Relaxed surfaces of Hf6IrN4 (Cmcm)

Miller indices refer to the conventional cell with roughly a = 3.3 Å, b = 11.0 Å, c = 17.1 Å. A slab's termination, or an adsorbate's site, needn't be the most stable one. Unless it was free, the lattice is the bulk crystal's, which may come from another functional.

A (130) slab with H added as an adsorbate (1 H, 48 Hf, 8 Ir and 32 N atoms), relaxed in RPBE with the first 45 atoms held:
89
Lattice="7.4113 0 0 0 17.2079 0 0 0 24.8738" pbc="T T F"
Ir 1.431 12.906 6.331
Hf 4.019 12.906 6.486
Hf 6.715 11.164 6.653
Hf 6.715 14.648 6.653
N 4.491 10.665 6.853
N 4.491 15.147 6.853
N 0.091 9.255 7.328
Hf 2.382 10.071 7.252
Hf 2.382 15.741 7.252
N 0.091 16.557 7.328
Hf 5.275 8.672 7.723
Hf 5.275 17.14 7.723
N 3.031 0.587 7.762
N 3.031 8.017 7.762
Hf 0.735 1.301 8.073
N 6.007 2.052 8.103
N 6.007 6.552 8.103
Hf 0.735 7.303 8.073
Hf 3.763 2.571 8.396
Hf 6.486 4.302 8.403
Hf 3.763 6.033 8.396
Ir 1.718 4.302 8.62
Ir 6.615 12.906 8.584
Hf 1.849 12.906 8.879
Hf 4.544 11.305 9.168
Hf 4.544 14.507 9.168
N 2.32 10.658 9.304
N 2.32 15.154 9.304
Hf 0.092 10.076 9.611
Hf 0.092 15.736 9.611
N 5.29 9.254 9.769
N 5.29 16.557 9.769
N 0.822 0.658 10.103
N 0.822 7.946 10.103
Hf 3.071 8.639 10.051
Hf 3.071 17.173 10.051
Hf 5.993 1.41 10.437
Hf 5.993 7.194 10.437
N 3.828 2.082 10.525
N 3.828 6.522 10.525
Hf 1.629 2.649 10.825
Hf 1.629 5.955 10.825
Hf 4.316 4.302 11.045
Ir 6.95 4.302 10.98
Ir 4.361 12.906 11.394
Hf 6.997 12.906 11.322
Hf 2.276 11.247 11.533
Hf 2.276 14.565 11.533
Hf 5.326 10.011 11.935
N 0.08 10.685 11.854
N 0.08 15.127 11.854
Hf 5.326 15.801 11.935
Hf 0.834 0.037 12.321
Hf 0.834 8.567 12.321
N 3.086 9.259 12.269
N 3.086 16.553 12.269
N 6.026 0.656 12.604
N 6.026 7.948 12.604
Hf 3.809 1.476 12.76
Hf 3.809 7.128 12.76
N 1.584 2.055 13.07
N 1.584 6.549 13.07
Hf 6.772 2.701 13.206
Hf 6.772 5.903 13.206
Hf 2.059 4.302 13.495
Ir 4.704 4.302 13.787
Ir 2.235 12.906 13.782
Hf 0.129 11.165 13.969
Hf 4.856 12.906 13.976
Hf 0.129 14.647 13.969
Hf 3.184 9.895 14.29
N 5.318 10.649 14.265
N 5.318 15.163 14.265
Hf 3.184 15.916 14.29
Hf 6.042 0.075 14.648
Hf 6.042 8.529 14.648
N 0.875 9.192 14.607
N 0.875 16.62 14.607
N 3.818 0.654 15.046
N 3.818 7.95 15.046
Hf 1.524 1.467 15.122
Hf 1.524 7.137 15.122
H 1.12 12.906 15.094
N 6.827 2.065 15.522
N 6.827 6.539 15.522
Hf 4.602 2.561 15.721
Hf 4.602 6.043 15.721
Hf 7.299 4.302 15.89
Ir 2.475 4.302 16.044

A (130) slab with OH added as an adsorbate (1 H, 48 Hf, 8 Ir, 32 N and 1 O atoms), relaxed in RPBE with the first 45 atoms held:
90
Lattice="7.4113 0 0 0 17.2079 0 0 0 24.8738" pbc="T T F"
Ir 1.431 12.906 6.331
Hf 4.019 12.906 6.486
Hf 6.715 11.164 6.653
Hf 6.715 14.648 6.653
N 4.491 10.665 6.853
N 4.491 15.147 6.853
N 0.091 9.255 7.328
Hf 2.382 10.071 7.252
Hf 2.382 15.741 7.252
N 0.091 16.557 7.328
Hf 5.275 8.672 7.723
Hf 5.275 17.14 7.723
N 3.031 0.587 7.762
N 3.031 8.017 7.762
Hf 0.735 1.301 8.073
N 6.007 2.052 8.103
N 6.007 6.552 8.103
Hf 0.735 7.303 8.073
Hf 3.763 2.571 8.396
Hf 6.486 4.302 8.403
Hf 3.763 6.033 8.396
Ir 1.718 4.302 8.62
Ir 6.615 12.906 8.584
Hf 1.849 12.906 8.879
Hf 4.544 11.305 9.168
Hf 4.544 14.507 9.168
N 2.32 10.658 9.304
N 2.32 15.154 9.304
Hf 0.092 10.076 9.611
Hf 0.092 15.736 9.611
N 5.29 9.254 9.769
N 5.29 16.557 9.769
N 0.822 0.658 10.103
N 0.822 7.946 10.103
Hf 3.071 8.639 10.051
Hf 3.071 17.173 10.051
Hf 5.993 1.41 10.437
Hf 5.993 7.194 10.437
N 3.828 2.082 10.525
N 3.828 6.522 10.525
Hf 1.629 2.649 10.825
Hf 1.629 5.955 10.825
Hf 4.316 4.302 11.045
Ir 6.95 4.302 10.98
Ir 4.361 12.906 11.394
Hf 6.996 12.906 11.328
Hf 2.271 11.252 11.55
Hf 2.271 14.56 11.549
N 0.072 10.685 11.849
N 0.072 15.127 11.849
Hf 5.319 10.009 11.935
Hf 5.319 15.803 11.935
Hf 0.83 0.037 12.319
Hf 0.83 8.567 12.319
N 3.08 9.26 12.27
N 3.08 16.552 12.27
N 6.021 0.657 12.608
N 6.021 7.947 12.608
Hf 3.807 1.48 12.761
Hf 3.807 7.124 12.76
N 1.574 2.055 13.067
N 1.574 6.549 13.067
Hf 6.753 2.713 13.21
Hf 6.753 5.891 13.21
Hf 2.051 4.302 13.466
Ir 4.676 4.301 13.84
Ir 2.181 12.906 13.755
Hf 0.143 11.172 13.976
Hf 4.823 12.905 13.972
Hf 0.142 14.639 13.976
Hf 3.167 9.898 14.298
N 5.304 10.653 14.277
N 5.304 15.158 14.277
Hf 3.167 15.913 14.298
Hf 6.041 0.062 14.646
Hf 6.041 8.542 14.646
N 0.867 9.186 14.611
N 0.867 16.625 14.611
N 3.805 0.672 15.044
N 3.804 7.931 15.044
Hf 1.524 1.468 15.117
Hf 1.524 7.135 15.117
N 6.828 2.053 15.515
N 6.828 6.55 15.515
Hf 4.612 2.535 15.759
Hf 4.612 6.068 15.758
Hf 7.318 4.301 15.893
Ir 2.434 4.301 16.04
O 5.458 4.301 17.156
H 5.412 4.3 18.126

A (130) slab with OH added as an adsorbate (1 H, 48 Hf, 8 Ir, 32 N and 1 O atoms), relaxed in RPBE with the first 45 atoms held:
90
Lattice="7.4113 0 0 0 17.2079 0 0 0 24.8738" pbc="T T F"
Ir 1.431 12.906 6.331
Hf 4.019 12.906 6.486
Hf 6.715 11.164 6.653
Hf 6.715 14.648 6.653
N 4.491 10.665 6.853
N 4.491 15.147 6.853
N 0.091 9.255 7.328
Hf 2.382 10.071 7.252
Hf 2.382 15.741 7.252
N 0.091 16.557 7.328
Hf 5.275 8.672 7.723
Hf 5.275 17.14 7.723
N 3.031 0.587 7.762
N 3.031 8.017 7.762
Hf 0.735 1.301 8.073
N 6.007 2.052 8.103
N 6.007 6.552 8.103
Hf 0.735 7.303 8.073
Hf 3.763 2.571 8.396
Hf 6.486 4.302 8.403
Hf 3.763 6.033 8.396
Ir 1.718 4.302 8.62
Ir 6.615 12.906 8.584
Hf 1.849 12.906 8.879
Hf 4.544 11.305 9.168
Hf 4.544 14.507 9.168
N 2.32 10.658 9.304
N 2.32 15.154 9.304
Hf 0.092 10.076 9.611
Hf 0.092 15.736 9.611
N 5.29 9.254 9.769
N 5.29 16.557 9.769
N 0.822 0.658 10.103
N 0.822 7.946 10.103
Hf 3.071 8.639 10.051
Hf 3.071 17.173 10.051
Hf 5.993 1.41 10.437
Hf 5.993 7.194 10.437
N 3.828 2.082 10.525
N 3.828 6.522 10.525
Hf 1.629 2.649 10.825
Hf 1.629 5.955 10.825
Hf 4.316 4.302 11.045
Ir 6.95 4.302 10.98
Ir 4.361 12.906 11.394
Hf 6.997 12.906 11.371
Hf 2.267 14.562 11.55
Hf 2.267 11.25 11.55
Hf 5.33 10.018 11.94
N 0.079 10.684 11.88
N 0.079 15.128 11.88
Hf 5.33 15.794 11.94
Hf 0.828 0.029 12.324
Hf 0.828 8.575 12.323
N 3.081 9.26 12.27
N 3.081 16.552 12.27
N 6.02 0.649 12.604
N 6.02 7.955 12.604
Hf 3.804 1.472 12.758
Hf 3.804 7.132 12.758
N 1.58 2.054 13.072
N 1.58 6.55 13.071
Hf 6.77 2.699 13.204
Hf 6.77 5.904 13.204
Hf 2.054 4.302 13.497
Ir 2.229 12.906 13.723
Ir 4.7 4.302 13.785
Hf 4.853 12.907 13.987
Hf 0.138 11.208 14.054
Hf 0.138 14.603 14.055
N 5.287 10.612 14.233
N 5.287 15.199 14.232
Hf 3.171 9.907 14.295
Hf 3.171 15.905 14.294
Hf 6.034 0.08 14.645
Hf 6.034 8.523 14.645
N 0.863 9.205 14.608
N 0.863 16.606 14.608
N 3.808 0.654 15.043
N 3.808 7.95 15.043
Hf 1.52 1.462 15.119
Hf 1.52 7.141 15.119
O 6.66 12.904 15.399
N 6.822 2.062 15.525
N 6.822 6.542 15.525
Hf 4.596 2.562 15.719
Hf 4.595 6.041 15.719
Hf 7.294 4.302 15.888
Ir 2.469 4.302 16.046
H 6.751 12.904 16.367

A (130) slab with N added as an adsorbate (48 Hf, 8 Ir and 33 N atoms), relaxed in RPBE with the first 45 atoms held:
89
Lattice="7.4113 0 0 0 17.2079 0 0 0 24.8738" pbc="T T F"
Ir 1.431 12.906 6.331
Hf 4.019 12.906 6.486
Hf 6.715 11.164 6.653
Hf 6.715 14.648 6.653
N 4.491 10.665 6.853
N 4.491 15.147 6.853
N 0.091 9.255 7.328
Hf 2.382 10.071 7.252
Hf 2.382 15.741 7.252
N 0.091 16.557 7.328
Hf 5.275 8.672 7.723
Hf 5.275 17.14 7.723
N 3.031 0.587 7.762
N 3.031 8.017 7.762
Hf 0.735 1.301 8.073
N 6.007 2.052 8.103
N 6.007 6.552 8.103
Hf 0.735 7.303 8.073
Hf 3.763 2.571 8.396
Hf 6.486 4.302 8.403
Hf 3.763 6.033 8.396
Ir 1.718 4.302 8.62
Ir 6.615 12.906 8.584
Hf 1.849 12.906 8.879
Hf 4.544 11.305 9.168
Hf 4.544 14.507 9.168
N 2.32 10.658 9.304
N 2.32 15.154 9.304
Hf 0.092 10.076 9.611
Hf 0.092 15.736 9.611
N 5.29 9.254 9.769
N 5.29 16.557 9.769
N 0.822 0.658 10.103
N 0.822 7.946 10.103
Hf 3.071 8.639 10.051
Hf 3.071 17.173 10.051
Hf 5.993 1.41 10.437
Hf 5.993 7.194 10.437
N 3.828 2.082 10.525
N 3.828 6.522 10.525
Hf 1.629 2.649 10.825
Hf 1.629 5.955 10.825
Hf 4.316 4.302 11.045
Ir 6.95 4.302 10.98
Ir 4.361 12.906 11.394
Hf 6.998 12.906 11.328
Hf 2.273 11.249 11.548
Hf 2.273 14.563 11.548
N 0.074 10.684 11.85
N 0.074 15.128 11.85
Hf 5.326 10.01 11.936
Hf 5.326 15.802 11.936
Hf 0.837 0.037 12.329
Hf 0.837 8.567 12.329
N 3.087 9.266 12.271
N 3.087 16.546 12.271
N 6.027 0.661 12.619
N 6.027 7.943 12.619
Hf 3.818 1.47 12.762
Hf 3.818 7.135 12.762
N 1.6 2.058 13.089
N 1.6 6.546 13.089
Hf 6.781 2.703 13.218
Hf 6.781 5.901 13.217
Hf 2.077 4.302 13.515
Ir 4.71 4.302 13.703
Ir 2.182 12.906 13.758
Hf 0.147 11.176 13.976
Hf 4.823 12.906 13.971
Hf 0.147 14.637 13.976
Hf 3.171 9.907 14.299
N 5.306 10.65 14.282
N 5.306 15.162 14.282
Hf 3.171 15.904 14.299
N 0.878 9.184 14.61
N 0.877 16.628 14.609
Hf 6.028 0.067 14.654
Hf 6.029 8.537 14.654
N 3.821 0.669 15.04
N 3.822 7.936 15.04
Hf 1.573 1.452 15.125
Hf 1.573 7.151 15.125
N 6.833 2.044 15.451
N 6.834 6.56 15.45
Hf 4.671 2.671 15.818
Hf 4.671 5.933 15.818
Hf 7.238 4.302 15.969
Ir 2.386 4.304 16.059
N 5.376 4.302 16.926

A (130) slab with N added as an adsorbate (48 Hf, 8 Ir and 33 N atoms), relaxed in RPBE with the first 45 atoms held:
89
Lattice="7.4113 0 0 0 17.2079 0 0 0 24.8738" pbc="T T F"
Ir 1.431 12.906 6.331
Hf 4.019 12.906 6.486
Hf 6.715 11.164 6.653
Hf 6.715 14.648 6.653
N 4.491 10.665 6.853
N 4.491 15.147 6.853
N 0.091 9.255 7.328
Hf 2.382 10.071 7.252
Hf 2.382 15.741 7.252
N 0.091 16.557 7.328
Hf 5.275 8.672 7.723
Hf 5.275 17.14 7.723
N 3.031 0.587 7.762
N 3.031 8.017 7.762
Hf 0.735 1.301 8.073
N 6.007 2.052 8.103
N 6.007 6.552 8.103
Hf 0.735 7.303 8.073
Hf 3.763 2.571 8.396
Hf 6.486 4.302 8.403
Hf 3.763 6.033 8.396
Ir 1.718 4.302 8.62
Ir 6.615 12.906 8.584
Hf 1.849 12.906 8.879
Hf 4.544 11.305 9.168
Hf 4.544 14.507 9.168
N 2.32 10.658 9.304
N 2.32 15.154 9.304
Hf 0.092 10.076 9.611
Hf 0.092 15.736 9.611
N 5.29 9.254 9.769
N 5.29 16.557 9.769
N 0.822 0.658 10.103
N 0.822 7.946 10.103
Hf 3.071 8.639 10.051
Hf 3.071 17.173 10.051
Hf 5.993 1.41 10.437
Hf 5.993 7.194 10.437
N 3.828 2.082 10.525
N 3.828 6.522 10.525
Hf 1.629 2.649 10.825
Hf 1.629 5.955 10.825
Hf 4.316 4.302 11.045
Ir 6.95 4.302 10.98
Ir 4.361 12.906 11.394
Hf 7.001 12.906 11.298
Hf 2.262 11.259 11.558
Hf 2.262 14.553 11.558
Hf 5.324 10.018 11.947
N 0.068 10.682 11.864
N 0.068 15.13 11.864
Hf 5.324 15.794 11.947
Hf 0.815 0.02 12.329
Hf 0.815 8.584 12.329
N 3.062 9.256 12.275
N 3.062 16.556 12.275
N 6.009 0.658 12.603
N 6.009 7.946 12.603
Hf 3.794 1.477 12.762
Hf 3.794 7.127 12.762
N 1.572 2.056 13.074
N 1.572 6.548 13.074
Hf 6.768 2.702 13.206
Hf 6.768 5.902 13.206
Hf 2.049 4.302 13.497
Ir 2.237 12.906 13.722
Ir 4.693 4.302 13.783
Hf 0.094 11.243 14.091
Hf 4.856 12.906 14.08
Hf 0.094 14.569 14.091
N 5.251 10.549 14.182
N 5.251 15.263 14.182
Hf 3.146 9.881 14.301
Hf 3.146 15.931 14.301
Hf 6.025 0.099 14.647
Hf 6.025 8.505 14.647
N 0.851 9.184 14.628
N 0.851 16.628 14.628
N 3.799 0.668 15.046
N 3.799 7.936 15.046
N 6.694 12.906 15.029
Hf 1.508 1.471 15.127
Hf 1.508 7.133 15.127
N 6.809 2.075 15.531
N 6.809 6.529 15.531
Hf 4.584 2.575 15.726
Hf 4.584 6.029 15.726
Hf 7.284 4.302 15.896
Ir 2.456 4.302 16.047

A (130) slab (48 Hf, 8 Ir and 32 N atoms), relaxed in r2SCAN:
88
Lattice="7.3297 0 0 0 17.0204 0 0 0 24.7656" pbc="T T F"
Ir 1.418 12.765 7.6
Hf 3.97 12.765 7.717
Hf 6.639 11.05 7.887
Hf 6.639 14.48 7.887
N 4.438 10.554 8.111
N 4.438 14.976 8.111
Hf 2.345 9.967 8.483
Hf 2.345 15.563 8.483
N 0.087 9.163 8.58
N 0.087 16.367 8.58
N 2.997 0.576 9.007
N 2.997 7.934 9.007
Hf 5.216 8.577 8.95
Hf 5.216 16.954 8.95
Hf 0.734 1.289 9.293
N 5.943 2.021 9.346
N 5.943 6.489 9.346
Hf 0.734 7.222 9.293
Hf 3.721 2.555 9.615
Hf 6.416 4.255 9.617
Hf 3.721 5.955 9.615
Ir 1.695 4.255 9.846
Ir 6.545 12.765 9.804
Hf 1.829 12.765 10.116
Hf 4.496 11.187 10.385
Hf 4.496 14.343 10.385
N 2.296 10.54 10.512
N 2.296 14.991 10.512
Hf 0.09 9.972 10.829
Hf 0.09 15.559 10.829
N 5.231 9.151 10.967
N 5.231 16.38 10.967
N 0.812 0.652 11.299
N 0.812 7.858 11.299
Hf 3.036 8.546 11.263
Hf 3.036 16.985 11.263
Hf 5.929 1.397 11.645
Hf 5.929 7.113 11.645
N 3.787 2.057 11.716
N 3.787 6.453 11.716
Hf 1.609 2.621 12.024
Hf 1.609 5.889 12.024
Hf 4.265 4.255 12.241
Ir 6.872 4.255 12.17
Hf 6.92 12.765 12.524
Ir 4.313 12.765 12.596
Hf 2.246 11.131 12.741
Hf 2.246 14.399 12.741
N 0.068 10.568 13.05
N 0.068 14.963 13.05
Hf 5.255 9.908 13.121
Hf 5.255 15.623 13.121
Hf 0.819 0.036 13.502
Hf 0.819 8.475 13.502
N 3.043 9.163 13.467
N 3.043 16.368 13.467
N 5.954 0.64 13.799
N 5.954 7.87 13.799
Hf 3.765 1.462 13.936
Hf 3.765 7.049 13.936
N 1.559 2.029 14.254
N 1.559 6.481 14.254
Hf 6.689 2.677 14.381
Hf 6.689 5.833 14.381
Hf 2.026 4.255 14.65
Ir 2.16 12.765 14.92
Ir 4.64 4.255 14.962
Hf 4.769 12.765 15.148
Hf 0.134 11.065 15.151
Hf 0.134 14.465 15.151
N 5.242 10.532 15.42
N 5.242 14.999 15.42
Hf 3.121 9.799 15.473
Hf 3.121 15.732 15.473
Hf 5.969 0.066 15.815
Hf 5.969 8.444 15.815
N 0.858 9.086 15.758
N 0.858 16.444 15.758
N 3.768 0.653 16.186
N 3.768 7.857 16.186
Hf 1.51 1.457 16.283
Hf 1.51 7.053 16.283
N 6.747 2.044 16.654
N 6.747 6.466 16.654
Hf 4.546 2.54 16.879
Hf 4.546 5.97 16.879
Hf 7.215 4.255 17.049
Ir 2.437 4.255 17.165

A (130) slab with H added as an adsorbate (1 H, 48 Hf, 8 Ir and 32 N atoms), relaxed in r2SCAN with the first 45 atoms held:
89
Lattice="7.3297 0 0 0 17.0204 0 0 0 24.7656" pbc="T T F"
Ir 1.418 12.765 6.35
Hf 3.97 12.765 6.467
Hf 6.639 11.05 6.637
Hf 6.639 14.48 6.637
N 4.438 10.554 6.861
N 4.438 14.976 6.861
Hf 2.345 9.967 7.233
Hf 2.345 15.563 7.233
N 0.087 9.163 7.33
N 0.087 16.367 7.33
Hf 5.216 8.577 7.7
Hf 5.216 16.954 7.7
N 2.997 0.576 7.757
N 2.997 7.934 7.757
Hf 0.734 1.289 8.043
Hf 0.734 7.222 8.043
N 5.943 2.021 8.096
N 5.943 6.489 8.096
Hf 3.721 2.555 8.365
Hf 6.416 4.255 8.367
Hf 3.721 5.955 8.365
Ir 1.695 4.255 8.596
Ir 6.545 12.765 8.554
Hf 1.829 12.765 8.866
Hf 4.496 11.187 9.135
Hf 4.496 14.343 9.135
N 2.296 10.54 9.262
N 2.296 14.991 9.262
Hf 0.09 9.972 9.579
Hf 0.09 15.559 9.579
N 5.231 9.151 9.717
N 5.231 16.38 9.717
N 0.812 0.652 10.049
N 0.812 7.858 10.049
Hf 3.036 8.546 10.013
Hf 3.036 16.985 10.013
Hf 5.929 1.397 10.395
Hf 5.929 7.113 10.395
N 3.787 2.057 10.466
N 3.787 6.453 10.466
Hf 1.609 2.621 10.774
Hf 1.609 5.889 10.774
Ir 6.872 4.255 10.92
Hf 4.265 4.255 10.991
Ir 4.313 12.765 11.346
Hf 6.923 12.765 11.276
Hf 2.247 11.129 11.492
Hf 2.247 14.401 11.492
N 0.069 10.569 11.803
N 0.069 14.961 11.803
Hf 5.26 9.902 11.871
Hf 5.26 15.628 11.871
Hf 0.824 0.033 12.25
Hf 0.824 8.477 12.249
N 3.05 9.162 12.217
N 3.05 16.369 12.217
N 5.956 0.643 12.549
N 5.956 7.867 12.549
Hf 3.769 1.462 12.685
Hf 3.769 7.048 12.684
N 1.565 2.029 13.001
N 1.565 6.481 13
Hf 6.697 2.67 13.135
Hf 6.697 5.84 13.135
Hf 2.04 4.255 13.382
Ir 4.654 4.255 13.702
Ir 2.162 12.766 13.673
Hf 0.14 11.062 13.903
Hf 4.771 12.765 13.896
Hf 0.14 14.468 13.903
Hf 3.13 9.794 14.223
N 5.245 10.527 14.174
N 5.245 15.004 14.174
Hf 3.13 15.737 14.223
N 0.863 9.084 14.511
N 0.863 16.447 14.511
Hf 5.973 0.073 14.568
Hf 5.973 8.438 14.567
N 3.765 0.67 14.936
N 3.765 7.841 14.936
Hf 1.522 1.456 15.03
Hf 1.522 7.055 15.03
N 6.762 2.046 15.409
N 6.763 6.465 15.409
Hf 4.566 2.55 15.632
Hf 4.566 5.961 15.632
Hf 7.235 4.255 15.781
Ir 2.438 4.256 15.903
H 5.392 4.255 16.789

A (130) slab with H added as an adsorbate (1 H, 48 Hf, 8 Ir and 32 N atoms), relaxed in r2SCAN with the first 45 atoms held:
89
Lattice="7.3297 0 0 0 17.0204 0 0 0 24.7656" pbc="T T F"
Ir 1.418 12.765 6.35
Hf 3.97 12.765 6.467
Hf 6.639 11.05 6.637
Hf 6.639 14.48 6.637
N 4.438 10.554 6.861
N 4.438 14.976 6.861
Hf 2.345 9.967 7.233
Hf 2.345 15.563 7.233
N 0.087 9.163 7.33
N 0.087 16.367 7.33
Hf 5.216 8.577 7.7
Hf 5.216 16.954 7.7
N 2.997 0.576 7.757
N 2.997 7.934 7.757
Hf 0.734 1.289 8.043
Hf 0.734 7.222 8.043
N 5.943 2.021 8.096
N 5.943 6.489 8.096
Hf 3.721 2.555 8.365
Hf 6.416 4.255 8.367
Hf 3.721 5.955 8.365
Ir 1.695 4.255 8.596
Ir 6.545 12.765 8.554
Hf 1.829 12.765 8.866
Hf 4.496 11.187 9.135
Hf 4.496 14.343 9.135
N 2.296 10.54 9.262
N 2.296 14.991 9.262
Hf 0.09 9.972 9.579
Hf 0.09 15.559 9.579
N 5.231 9.151 9.717
N 5.231 16.38 9.717
N 0.812 0.652 10.049
N 0.812 7.858 10.049
Hf 3.036 8.546 10.013
Hf 3.036 16.985 10.013
Hf 5.929 1.397 10.395
Hf 5.929 7.113 10.395
N 3.787 2.057 10.466
N 3.787 6.453 10.466
Hf 1.609 2.621 10.774
Hf 1.609 5.889 10.774
Ir 6.872 4.255 10.92
Hf 4.265 4.255 10.991
Ir 4.313 12.765 11.346
Hf 6.922 12.765 11.285
Hf 2.242 11.131 11.492
Hf 2.242 14.399 11.492
N 0.076 10.568 11.819
N 0.076 14.963 11.819
Hf 5.267 9.916 11.873
Hf 5.267 15.614 11.873
N 3.047 9.164 12.216
N 3.047 16.367 12.216
Hf 0.82 0.031 12.251
Hf 0.82 8.479 12.251
N 5.954 0.635 12.55
N 5.954 7.875 12.55
Hf 3.764 1.459 12.682
Hf 3.764 7.052 12.682
N 1.562 2.027 13.006
N 1.562 6.483 13.006
Hf 6.693 2.674 13.13
Hf 6.693 5.837 13.13
Hf 2.031 4.255 13.402
Ir 2.192 12.765 13.641
Ir 4.648 4.255 13.707
Hf 0.126 11.102 13.945
Hf 4.802 12.765 13.894
Hf 0.126 14.429 13.945
Hf 3.124 9.808 14.218
N 5.235 10.515 14.153
N 5.235 15.016 14.153
Hf 3.124 15.723 14.218
N 0.858 9.104 14.502
N 0.858 16.427 14.502
Hf 5.973 0.068 14.564
Hf 5.973 8.442 14.564
N 3.77 0.649 14.932
N 3.77 7.861 14.932
H 6.644 12.765 14.95
Hf 1.514 1.447 15.029
Hf 1.514 7.063 15.029
N 6.75 2.041 15.405
N 6.75 6.47 15.405
Hf 4.546 2.539 15.624
Hf 4.546 5.971 15.624
Hf 7.218 4.255 15.798
Ir 2.439 4.255 15.917

A (130) slab with H added as an adsorbate (1 H, 48 Hf, 8 Ir and 32 N atoms), relaxed in r2SCAN with the first 45 atoms held:
89
Lattice="7.3297 0 0 0 17.0204 0 0 0 24.7656" pbc="T T F"
Ir 1.418 12.765 6.35
Hf 3.97 12.765 6.467
Hf 6.639 11.05 6.637
Hf 6.639 14.48 6.637
N 4.438 10.554 6.861
N 4.438 14.976 6.861
Hf 2.345 9.967 7.233
Hf 2.345 15.563 7.233
N 0.087 9.163 7.33
N 0.087 16.367 7.33
Hf 5.216 8.577 7.7
Hf 5.216 16.954 7.7
N 2.997 0.576 7.757
N 2.997 7.934 7.757
Hf 0.734 1.289 8.043
Hf 0.734 7.222 8.043
N 5.943 2.021 8.096
N 5.943 6.489 8.096
Hf 3.721 2.555 8.365
Hf 6.416 4.255 8.367
Hf 3.721 5.955 8.365
Ir 1.695 4.255 8.596
Ir 6.545 12.765 8.554
Hf 1.829 12.765 8.866
Hf 4.496 11.187 9.135
Hf 4.496 14.343 9.135
N 2.296 10.54 9.262
N 2.296 14.991 9.262
Hf 0.09 9.972 9.579
Hf 0.09 15.559 9.579
N 5.231 9.151 9.717
N 5.231 16.38 9.717
N 0.812 0.652 10.049
N 0.812 7.858 10.049
Hf 3.036 8.546 10.013
Hf 3.036 16.985 10.013
Hf 5.929 1.397 10.395
Hf 5.929 7.113 10.395
N 3.787 2.057 10.466
N 3.787 6.453 10.466
Hf 1.609 2.621 10.774
Hf 1.609 5.889 10.774
Ir 6.872 4.255 10.92
Hf 4.265 4.255 10.991
Ir 4.313 12.765 11.346
Hf 6.921 12.766 11.274
Hf 2.243 11.13 11.49
Hf 2.247 14.401 11.491
N 0.063 10.566 11.8
N 0.068 14.964 11.8
Hf 5.251 9.905 11.871
Hf 5.257 15.626 11.867
Hf 0.823 0.037 12.249
N 3.04 9.162 12.217
N 3.048 16.373 12.218
Hf 0.815 8.475 12.25
N 5.953 0.643 12.546
N 5.945 7.87 12.55
Hf 3.763 1.475 12.695
Hf 3.758 7.042 12.684
N 1.558 2.035 13.007
N 1.55 6.48 12.999
Hf 6.688 2.678 13.128
Hf 6.67 5.827 13.119
Hf 2.018 4.267 13.392
Ir 4.624 4.233 13.741
Ir 2.156 12.763 13.669
Hf 0.129 11.061 13.901
Hf 4.766 12.767 13.895
Hf 0.137 14.474 13.901
Hf 3.112 9.797 14.223
N 5.235 10.529 14.168
N 5.243 14.997 14.168
Hf 3.125 15.736 14.222
N 0.843 9.093 14.511
N 0.864 16.451 14.516
Hf 5.979 0.058 14.558
Hf 5.965 8.439 14.568
N 3.775 0.646 14.938
N 3.753 7.856 14.944
Hf 1.504 1.459 15.031
Hf 1.5 7.048 15.022
N 6.756 2.061 15.411
N 6.732 6.461 15.408
Hf 4.514 5.968 15.628
Hf 4.603 2.499 15.651
Hf 7.205 4.306 15.771
Ir 2.444 4.213 15.954
H 2.635 2.641 16.691

A (130) slab with OH added as an adsorbate (1 H, 48 Hf, 8 Ir, 32 N and 1 O atoms), relaxed in r2SCAN with the first 45 atoms held:
90
Lattice="7.3297 0 0 0 17.0204 0 0 0 24.7656" pbc="T T F"
Ir 1.418 12.765 6.35
Hf 3.97 12.765 6.467
Hf 6.639 11.05 6.637
Hf 6.639 14.48 6.637
N 4.438 10.554 6.861
N 4.438 14.976 6.861
Hf 2.345 9.967 7.233
Hf 2.345 15.563 7.233
N 0.087 9.163 7.33
N 0.087 16.367 7.33
Hf 5.216 8.577 7.7
Hf 5.216 16.954 7.7
N 2.997 0.576 7.757
N 2.997 7.934 7.757
Hf 0.734 1.289 8.043
Hf 0.734 7.222 8.043
N 5.943 2.021 8.096
N 5.943 6.489 8.096
Hf 3.721 2.555 8.365
Hf 6.416 4.255 8.367
Hf 3.721 5.955 8.365
Ir 1.695 4.255 8.596
Ir 6.545 12.765 8.554
Hf 1.829 12.765 8.866
Hf 4.496 11.187 9.135
Hf 4.496 14.343 9.135
N 2.296 10.54 9.262
N 2.296 14.991 9.262
Hf 0.09 9.972 9.579
Hf 0.09 15.559 9.579
N 5.231 9.151 9.717
N 5.231 16.38 9.717
N 0.812 0.652 10.049
N 0.812 7.858 10.049
Hf 3.036 8.546 10.013
Hf 3.036 16.985 10.013
Hf 5.929 1.397 10.395
Hf 5.929 7.113 10.395
N 3.787 2.057 10.466
N 3.787 6.453 10.466
Hf 1.609 2.621 10.774
Hf 1.609 5.889 10.774
Ir 6.872 4.255 10.92
Hf 4.265 4.255 10.991
Ir 4.313 12.765 11.346
Hf 6.921 12.765 11.274
Hf 2.246 11.13 11.492
Hf 2.246 14.4 11.492
N 0.068 10.567 11.8
N 0.068 14.964 11.8
Hf 5.257 9.902 11.868
Hf 5.257 15.629 11.868
Hf 0.821 0.038 12.248
Hf 0.821 8.473 12.248
N 3.046 9.162 12.215
N 3.046 16.369 12.215
N 5.953 0.646 12.551
N 5.953 7.864 12.551
Hf 3.764 1.468 12.684
Hf 3.764 7.042 12.685
N 1.553 2.031 13.003
N 1.553 6.479 13.003
Hf 6.675 2.688 13.133
Hf 6.675 5.822 13.133
Hf 2.026 4.255 13.379
Ir 2.158 12.765 13.672
Ir 4.618 4.255 13.76
Hf 0.138 11.06 13.9
Hf 4.767 12.765 13.897
Hf 0.138 14.47 13.9
Hf 3.124 9.794 14.22
N 5.242 10.53 14.176
N 5.242 15 14.176
Hf 3.124 15.736 14.22
N 0.856 9.083 14.509
N 0.856 16.448 14.509
Hf 5.973 0.06 14.561
Hf 5.973 8.449 14.561
N 3.762 0.671 14.936
N 3.762 7.839 14.937
Hf 1.516 1.456 15.028
Hf 1.516 7.055 15.028
N 6.751 2.04 15.399
N 6.752 6.47 15.399
Hf 4.559 2.518 15.66
Hf 4.559 5.992 15.66
Hf 7.239 4.255 15.793
Ir 2.401 4.256 15.928
O 5.376 4.255 17.011
H 5.313 4.255 17.971
